Relaxed structures: SrAu4Sb2

In SrAu4Sb2, every Sr atom was replaced by Ca or Ba. Each began in the structure of SrAu4Sb2, and the atoms and the lattice relaxed within its symmetry.

SrAu4Sb2 (R-3m), unstable to distortion according to a learned potential, relaxed in PBEsol (VASP):
{"group": "R-3m", "cell": {"a": 4.677, "c": 25.078}, "sites": [["Au", "6c", 0, 0, 0.1428], ["Au", "6c", 0, 0, 0.4205], ["Sb", "6c", 0, 0, 0.2519], ["Sr", "3a", 0, 0, 0]]}

CaAu4Sb2 (R-3m), unstable to distortion according to a learned potential, relaxed in PBEsol (VASP):
{"group": "R-3m", "cell": {"a": 4.665, "c": 23.991}, "sites": [["Au", "6c", 0, 0, 0.1427], ["Au", "6c", 0, 0, 0.4165], ["Ca", "3a", 0, 0, 0], ["Sb", "6c", 0, 0, 0.2569]]}

BaAu4Sb2 (R-3m), held on the lattice of SrAu4Sb2, relaxed in r2SCAN (VASP):
{"group": "R-3m", "cell": {"a": 4.716, "c": 25.814}, "sites": [["Au", "6c", 0, 0, 0.1433], ["Au", "6c", 0, 0, 0.424], ["Ba", "3a", 0, 0, 0], ["Sb", "6c", 0, 0, 0.2488]]}

BaAu4Sb2 (R-3m), held on the lattice of SrAu4Sb2, relaxed in PBEsol (VASP):
{"group": "R-3m", "cell": {"a": 4.677, "c": 25.077}, "sites": [["Au", "6c", 0, 0, 0.1424], ["Au", "6c", 0, 0, 0.4275], ["Ba", "3a", 0, 0, 0], ["Sb", "6c", 0, 0, 0.2512]]}
